Relaxed surfaces of CuIn2AsTe2 (I-4m2)

Miller indices refer to the conventional cell with roughly a = 4.4 Å, c = 18.6 Å. A slab's termination, or an adsorbate's site, needn't be the most stable one. Unless it was free, the lattice is the bulk crystal's, which may come from another functional.

A (001) slab (4 As, 4 Cu, 8 In and 8 Te atoms), relaxed in r2SCAN+rVV10:
24
Lattice="6.1601 0 0 0 6.1601 0 0 0 32.8472" pbc="T T F"
Cu 0 0 8.493
Te 4.456 1.704 8.5
Te 1.704 4.456 8.5
In 3.08 0 10.285
In 0 3.08 10.285
As 1.525 1.525 11.797
As 4.635 4.635 11.797
In 0 0 13.316
In 3.08 3.08 13.269
Te 4.61 1.55 15.062
Te 1.55 4.61 15.062
Cu 3.08 0 16.424
Cu 0 3.08 16.424
Te 1.53 1.53 17.785
Te 4.63 4.63 17.785
In 3.08 3.08 19.531
In 0 0 19.578
As 4.605 1.555 21.05
As 1.555 4.605 21.05
In 3.08 0 22.562
In 0 3.08 22.562
Te 1.376 1.376 24.347
Te 4.784 4.784 24.347
Cu 3.08 3.08 24.355

A (001) slab (2 As, 2 Cu, 4 In and 4 Te atoms), relaxed in r2SCAN+rVV10 with the first 6 atoms held:
12
Lattice="4.3559 0 0 0 4.3559 0 0 0 31.4874" pbc="T T F"
As 0 2.178 11.797
In 0 0 13.294
Te 2.178 0 15.064
Cu 2.178 2.178 16.424
Te 0 2.178 17.783
In 0 0 19.553
Cu 0 0 7.49
Te 2.178 0 8.414
In 2.178 2.178 10.339
As 2.178 0 21.014
In 2.178 2.178 22.563
Te 0 2.178 24.272

A (116) slab (5 As, 5 Cu, 10 In and 10 Te atoms), relaxed in r2SCAN+rVV10:
30
Lattice="6.1601 0 0 0 13.0771 0 0 0 23.3159" pbc="T T F"
Te 4.683 4.55 7.03
As 4.756 0.037 7.127
Te 4.562 8.714 7.088
Cu 3.446 6.57 7.84
In 3.54 2.229 7.861
In 3.344 11.09 7.884
Cu 5.886 4.352 9.283
Te 1.393 6.367 9.27
In 6.059 13.056 9.44
In 6.051 8.72 9.474
Te 1.385 2.367 9.613
As 1.411 10.894 9.601
Te 4.525 4.242 11.492
In 2.976 6.586 11.572
Cu 2.95 2.195 11.658
As 4.531 8.734 11.658
In 2.976 10.881 11.744
Te 4.525 0.149 11.824
Te 1.385 2.023 13.703
As 1.411 6.574 13.715
In 6.051 8.747 13.842
In 6.059 4.411 13.876
Cu 5.886 0.039 14.033
Te 1.393 11.1 14.046
In 3.344 6.378 15.432
In 3.54 2.162 15.455
Cu 3.446 10.898 15.476
As 4.756 4.353 16.189
Te 4.562 8.754 16.228
Te 4.683 12.918 16.286
